Relaxed structures: P63/mmc C(0001) on P21/m HfSe3(001)

15 cells of C(0001) on 4 of HfSe3(001), with [11-20] along [010]; the film is strained by +1.1% and +1.1% in the plane and +0.3% along its normal. The learned potential PET-MAD placed the film on the substrate, for up to three pairs of terminations. DFT then relaxed up to 6 Å on each side of the interface, with the rest of the substrate held and the rest of the film rigid, and the same atoms of each slab alone.

The interface (C120Hf24Se72), relaxed in r2SCAN+rVV10:
216
Lattice="-7.4461 0 0 -3.723 -10.7531 0 0 0 53.76" pbc="T T F"
Se -10.245 -8.61 7.396
Se -6.521 -8.61 7.396
Se -6.514 -5.59 7.375
Se -2.791 -5.59 7.375
Se -6.521 -3.234 7.396
Se -2.799 -3.234 7.396
Se -6.514 -0.213 7.375
Se -2.791 -0.213 7.375
Hf -8.38 -9.793 8.996
Hf -4.657 -9.793 8.996
Hf -8.38 -4.417 8.996
Hf -4.657 -4.417 8.996
Se -8.377 -7.104 9.986
Se -4.654 -7.104 9.986
Se -4.654 -1.727 9.986
Se -0.93 -1.727 9.986
Se -10.239 -9.797 10.966
Se -6.516 -9.797 10.966
Se -6.516 -4.42 10.966
Se -2.793 -4.42 10.966
Hf -6.515 -7.108 11.953
Hf -2.792 -7.108 11.953
Hf -6.515 -1.731 11.953
Hf -2.792 -1.731 11.953
Se -8.377 -8.302 13.551
Se -4.654 -8.302 13.551
Se -8.377 -5.937 13.583
Se -4.654 -5.937 13.583
Se -8.377 -2.925 13.551
Se -4.654 -2.925 13.551
Se -4.654 -0.561 13.583
Se -0.931 -0.561 13.583
Se -10.238 -9.74 16.794
Se -6.515 -9.74 16.794
Se -6.515 -7.375 16.826
Se -2.792 -7.375 16.826
Se -6.515 -4.363 16.794
Se -2.792 -4.363 16.794
Se -6.515 -1.999 16.826
Se -2.792 -1.999 16.826
Hf -8.377 -8.569 18.423
Hf -4.654 -8.569 18.423
Hf -8.377 -3.192 18.423
Hf -4.654 -3.192 18.423
Se -8.377 -5.878 19.402
Se -4.654 -5.878 19.402
Se -4.654 -0.501 19.402
Se -0.931 -0.501 19.402
Se -10.238 -8.568 20.39
Se -6.515 -8.568 20.39
Se -6.515 -3.192 20.39
Se -2.792 -3.192 20.39
Hf -6.515 -5.877 21.369
Hf -2.792 -5.877 21.369
Hf -6.515 -0.5 21.369
Hf -2.792 -0.5 21.369
Se -8.377 -10.083 22.998
Se -4.654 -10.083 22.998
Se -8.377 -7.071 22.966
Se -4.654 -7.071 22.966
Se -8.377 -4.706 22.998
Se -4.654 -4.706 22.998
Se -4.654 -1.694 22.966
Se -0.931 -1.694 22.966
Se -10.238 -8.509 26.209
Se -6.515 -8.509 26.209
Se -6.515 -6.144 26.241
Se -2.792 -6.144 26.241
Se -6.515 -3.132 26.209
Se -2.792 -3.132 26.209
Se -6.515 -0.768 26.241
Se -2.792 -0.768 26.241
Hf -8.377 -7.338 27.839
Hf -4.654 -7.338 27.839
Hf -4.654 -1.961 27.839
Hf -0.931 -1.961 27.839
Se -8.377 -10.025 28.82
Se -4.654 -10.024 28.82
Se -8.377 -4.648 28.819
Se -4.654 -4.648 28.819
Se -6.515 -7.338 29.81
Se -2.792 -7.338 29.81
Se -6.515 -1.961 29.81
Se -2.793 -1.961 29.81
Hf -10.238 -10.024 30.79
Hf -6.515 -10.025 30.79
Hf -6.516 -4.648 30.789
Hf -2.792 -4.648 30.788
Se -8.372 -8.845 32.406
Se -4.653 -8.849 32.412
Se -8.381 -5.829 32.405
Se -4.656 -5.829 32.403
Se -8.376 -3.469 32.407
Se -4.651 -3.469 32.405
Se -0.931 -0.453 32.403
Se -4.658 -0.449 32.41
C -9.849 -10.381 35.932
C -7.367 -10.382 35.932
C -4.887 -10.381 35.935
C -8.607 -9.662 35.935
C -6.127 -9.664 35.93
C -3.645 -9.664 35.93
C -8.611 -8.229 35.937
C -6.126 -8.231 35.933
C -3.644 -8.229 35.937
C -9.85 -7.511 35.937
C -7.368 -7.515 35.941
C -4.885 -7.512 35.939
C -7.367 -6.081 35.947
C -2.405 -6.08 35.947
C -3.646 -5.364 35.95
C -6.129 -3.928 35.948
C -3.645 -3.931 35.949
C -7.369 -3.211 35.946
C -4.886 -3.212 35.949
C -2.405 -3.212 35.946
C -7.367 -1.779 35.94
C -4.885 -1.779 35.94
C -2.405 -1.778 35.935
C -6.126 -1.062 35.931
C -3.645 -1.06 35.936
C -1.162 -1.061 35.938
C -4.888 -6.08 35.951
C -8.609 -5.363 35.953
C -6.127 -5.361 35.951
C -8.61 -3.93 35.953
C -9.814 -10.392 39.325
C -7.334 -10.386 39.324
C -4.852 -10.39 39.325
C -9.816 -8.957 39.324
C -7.334 -8.955 39.324
C -4.854 -8.955 39.326
C -8.574 -8.24 39.325
C -6.095 -8.239 39.326
C -3.611 -8.239 39.324
C -8.578 -6.805 39.326
C -6.095 -6.806 39.328
C -3.614 -6.805 39.328
C -7.335 -6.088 39.33
C -4.855 -6.088 39.326
C -2.373 -6.087 39.33
C -7.336 -4.654 39.326
C -4.852 -4.655 39.328
C -2.371 -4.654 39.328
C -8.577 -3.937 39.327
C -6.093 -3.937 39.328
C -3.612 -3.936 39.326
C -6.094 -2.503 39.327
C -3.611 -2.503 39.328
C -1.129 -2.505 39.327
C -7.335 -1.785 39.328
C -4.852 -1.786 39.326
C -2.369 -1.786 39.327
C -7.333 -0.352 39.327
C -4.849 -0.354 39.326
C -2.372 -0.353 39.324
C -9.816 -10.36 42.687
C -7.334 -10.36 42.687
C -4.852 -10.36 42.687
C -8.575 -9.643 42.687
C -6.093 -9.643 42.687
C -3.611 -9.643 42.687
C -8.575 -8.209 42.687
C -6.093 -8.209 42.687
C -3.611 -8.209 42.687
C -9.816 -7.492 42.687
C -7.334 -7.492 42.687
C -4.852 -7.492 42.687
C -7.334 -6.059 42.687
C -4.852 -6.059 42.687
C -2.37 -6.059 42.687
C -8.575 -5.342 42.687
C -6.093 -5.342 42.687
C -3.611 -5.342 42.687
C -8.575 -3.908 42.687
C -6.093 -3.908 42.687
C -3.611 -3.908 42.687
C -7.334 -3.191 42.687
C -4.852 -3.191 42.687
C -2.37 -3.191 42.687
C -7.334 -1.757 42.687
C -4.852 -1.757 42.687
C -2.37 -1.757 42.687
C -6.093 -1.041 42.687
C -3.611 -1.041 42.687
C -1.129 -1.041 42.687
C -9.838 -10.34 46.196
C -7.356 -10.34 46.196
C -4.874 -10.34 46.196
C -9.838 -8.907 46.195
C -7.356 -8.907 46.195
C -4.874 -8.907 46.195
C -8.597 -8.19 46.196
C -6.115 -8.19 46.196
C -3.633 -8.19 46.196
C -8.597 -6.756 46.195
C -6.115 -6.756 46.195
C -3.633 -6.756 46.195
C -7.356 -6.039 46.196
C -4.874 -6.039 46.196
C -2.392 -6.039 46.196
C -7.356 -4.606 46.195
C -4.874 -4.606 46.195
C -2.392 -4.606 46.195
C -8.597 -3.888 46.196
C -6.115 -3.888 46.196
C -3.633 -3.888 46.196
C -6.115 -2.455 46.195
C -3.633 -2.455 46.195
C -1.151 -2.455 46.195
C -7.356 -1.738 46.196
C -4.874 -1.738 46.196
C -2.392 -1.738 46.196
C -7.356 -0.304 46.195
C -4.874 -0.304 46.195
C -2.392 -0.304 46.195

The strained slab of P63/mmc C(0001) alone (C120), relaxed in r2SCAN+rVV10:
120
Lattice="-7.4461 0 0 -3.723 -10.7531 0 0 0 24" pbc="T T F"
C -9.844 -10.408 6.749
C -7.362 -10.408 6.748
C -4.88 -10.408 6.748
C -8.603 -9.691 6.749
C -6.121 -9.691 6.749
C -3.639 -9.691 6.749
C -8.603 -8.257 6.749
C -6.121 -8.258 6.749
C -3.639 -8.257 6.748
C -9.844 -7.54 6.749
C -7.362 -7.54 6.749
C -4.88 -7.541 6.749
C -7.362 -6.106 6.749
C -4.881 -6.107 6.749
C -2.398 -6.107 6.749
C -8.604 -5.39 6.749
C -6.121 -5.39 6.749
C -3.64 -5.39 6.749
C -8.602 -3.956 6.748
C -6.12 -3.956 6.749
C -3.639 -3.956 6.749
C -7.361 -3.239 6.749
C -4.879 -3.239 6.749
C -2.397 -3.239 6.749
C -7.362 -1.805 6.749
C -4.88 -1.805 6.749
C -2.398 -1.806 6.748
C -6.121 -1.088 6.749
C -3.639 -1.089 6.749
C -1.157 -1.089 6.749
C -9.815 -10.387 10.256
C -7.333 -10.387 10.256
C -4.851 -10.386 10.256
C -9.814 -8.953 10.256
C -7.332 -8.953 10.256
C -4.85 -8.953 10.256
C -8.573 -8.236 10.256
C -6.091 -8.236 10.256
C -3.609 -8.236 10.256
C -8.574 -6.802 10.256
C -6.092 -6.802 10.256
C -3.61 -6.802 10.256
C -7.333 -6.085 10.256
C -4.851 -6.085 10.256
C -2.369 -6.085 10.256
C -7.332 -4.652 10.256
C -4.85 -4.652 10.256
C -2.368 -4.652 10.256
C -8.573 -3.935 10.256
C -6.091 -3.935 10.256
C -3.609 -3.935 10.256
C -6.091 -2.501 10.256
C -3.61 -2.501 10.256
C -1.127 -2.501 10.256
C -7.333 -1.784 10.256
C -4.851 -1.784 10.256
C -2.369 -1.784 10.256
C -7.333 -0.35 10.256
C -4.851 -0.35 10.256
C -2.369 -0.35 10.256
C -9.802 -10.396 13.743
C -7.32 -10.396 13.743
C -4.838 -10.396 13.743
C -8.561 -9.679 13.742
C -6.079 -9.679 13.742
C -3.597 -9.679 13.742
C -8.561 -8.245 13.743
C -6.079 -8.245 13.743
C -3.597 -8.245 13.743
C -9.803 -7.528 13.742
C -7.32 -7.528 13.742
C -4.838 -7.528 13.742
C -7.32 -6.094 13.743
C -4.838 -6.094 13.743
C -2.356 -6.094 13.743
C -8.561 -5.377 13.742
C -6.079 -5.377 13.742
C -3.597 -5.377 13.742
C -8.561 -3.944 13.743
C -6.079 -3.944 13.743
C -3.597 -3.944 13.743
C -7.32 -3.227 13.742
C -4.838 -3.227 13.742
C -2.356 -3.227 13.742
C -7.32 -1.793 13.743
C -4.838 -1.793 13.743
C -2.356 -1.793 13.743
C -6.079 -1.076 13.742
C -3.597 -1.076 13.742
C -1.115 -1.076 13.742
C -9.824 -10.376 17.252
C -7.342 -10.376 17.252
C -4.86 -10.376 17.252
C -9.824 -8.943 17.251
C -7.342 -8.943 17.251
C -4.86 -8.943 17.251
C -8.583 -8.225 17.252
C -6.101 -8.225 17.252
C -3.619 -8.225 17.252
C -8.583 -6.792 17.251
C -6.101 -6.792 17.251
C -3.619 -6.792 17.251
C -7.342 -6.074 17.252
C -4.86 -6.074 17.252
C -2.378 -6.074 17.252
C -7.342 -4.641 17.251
C -4.86 -4.641 17.251
C -2.378 -4.641 17.251
C -8.583 -3.924 17.252
C -6.101 -3.924 17.252
C -3.619 -3.924 17.252
C -6.101 -2.491 17.251
C -3.619 -2.491 17.251
C -1.137 -2.491 17.251
C -7.342 -1.773 17.252
C -4.86 -1.773 17.252
C -2.378 -1.773 17.252
C -7.342 -0.34 17.251
C -4.86 -0.34 17.251
C -2.378 -0.34 17.251
